Relaxed surfaces of Hg2SO3F4 (P21)

Miller indices refer to the conventional cell with roughly a = 8.2 Å, b = 4.2 Å, c = 16.2 Å, beta = 105.1°. A slab's termination, or an adsorbate's site, needn't be the most stable one. Unless it was free, the lattice is the bulk crystal's, which may come from another functional.

A (001) slab (16 F, 8 Hg, 12 O and 4 S atoms), relaxed in r2SCAN+rVV10:
40
Lattice="4.2646 0 0 0 8.3427 0 0 0 28.2962" pbc="T T F"
F 3.703 1.101 7.173
F 2.727 5.302 7.271
O 2.139 2.329 8.446
S 2.913 1.109 8.506
O 0.024 4.076 8.534
O 0.035 6.509 8.541
O 2.133 8.235 8.46
S 3.507 5.296 8.608
O 3.933 1.108 9.551
O 2.499 5.297 9.651
Hg 1.019 3.127 10.378
Hg 1.065 7.404 10.397
F 3.075 3.121 11.398
F 3.137 7.429 11.476
F 0.798 5.268 11.611
F 1.132 1.07 11.741
Hg 3.382 1.108 12.787
Hg 3.312 5.232 12.798
F 4.087 3.123 13.851
F 3.952 7.373 14.041
F 1.819 5.228 14.255
F 1.955 1.135 14.445
Hg 1.25 3.15 15.509
Hg 1.18 7.369 15.498
F 3.264 3.188 16.555
F 2.931 7.333 16.685
F 1.005 5.173 16.82
F 0.943 1.138 16.899
Hg 3.151 1.132 17.918
Hg 3.198 5.197 17.899
O 0.367 7.305 18.646
O 1.8 3.15 18.745
S 1.375 7.306 19.689
O 2.156 0.183 19.762
O 0.007 1.93 19.85
S 0.781 3.149 19.79
O 0.001 4.367 19.837
O 2.167 6.092 19.755
F 0.594 7.299 21.026
F 1.571 3.158 21.123

A (001) slab (32 F, 16 Hg, 24 O and 8 S atoms), relaxed in r2SCAN+rVV10 with the first 44 atoms held:
80
Lattice="4.2646 0 0 0 8.3427 0 0 0 43.7889" pbc="T T F"
F 4.106 3.122 13.86
F 3.999 7.38 14.081
F 1.867 5.221 14.216
F 1.974 1.137 14.436
Hg 1.208 3.138 15.529
Hg 1.214 7.366 15.509
F 3.182 3.174 16.596
F 2.875 7.306 16.762
F 0.884 1.157 16.942
F 0.956 5.128 16.862
Hg 3.162 1.142 18.014
Hg 3.166 5.169 17.968
O 0.375 7.294 18.752
O 1.832 3.12 18.872
O 2.178 0.176 19.803
O 2.187 6.1 19.826
S 1.395 7.305 19.767
S 0.798 3.15 19.89
O 0.02 4.359 19.864
O 0.031 1.939 19.972
F 0.661 7.322 21.113
F 1.549 3.217 21.226
F 3.682 5.126 22.563
F 2.794 1.021 22.676
O 2.163 6.404 23.817
O 2.152 3.984 23.925
S 2.931 5.193 23.899
S 3.527 1.038 24.022
O 0.055 2.243 23.963
O 0.045 8.167 23.986
O 3.965 5.223 24.916
O 2.507 1.049 25.036
Hg 1.033 3.174 25.821
Hg 1.03 7.201 25.775
F 3.016 7.186 26.847
F 3.089 3.214 26.927
F 0.743 1.036 27.027
F 1.05 5.168 27.193
Hg 3.347 0.977 28.28
Hg 3.34 5.204 28.26
F 4.106 7.206 29.353
F 3.999 3.121 29.573
F 1.867 0.963 29.708
F 1.974 5.221 29.929
F 3.744 1.108 7.157
F 2.767 5.313 7.272
O 2.181 2.335 8.432
O 2.176 8.241 8.444
S 2.956 1.116 8.491
O 0.066 4.084 8.53
O 0.079 6.517 8.539
S 3.551 5.304 8.607
O 3.975 1.114 9.535
O 2.545 5.306 9.652
Hg 1.065 3.126 10.369
Hg 1.111 7.419 10.389
F 3.123 3.113 11.388
F 3.179 7.448 11.483
F 0.827 5.278 11.585
F 1.157 1.075 11.735
Hg 3.411 1.111 12.792
Hg 3.369 5.238 12.791
Hg 1.236 3.105 30.998
Hg 1.278 7.232 30.996
F 3.289 7.268 32.054
F 2.959 3.065 32.203
F 1.047 0.895 32.306
F 0.99 5.23 32.4
Hg 3.243 0.924 33.4
Hg 3.198 5.217 33.42
O 0.413 3.037 34.137
O 1.843 7.229 34.254
O 2.211 1.826 35.25
S 1.419 3.038 35.182
O 0.044 0.102 35.345
O 2.199 4.259 35.259
S 0.824 7.227 35.298
O 0.048 6.008 35.356
F 0.635 3.03 36.517
F 1.612 7.235 36.632
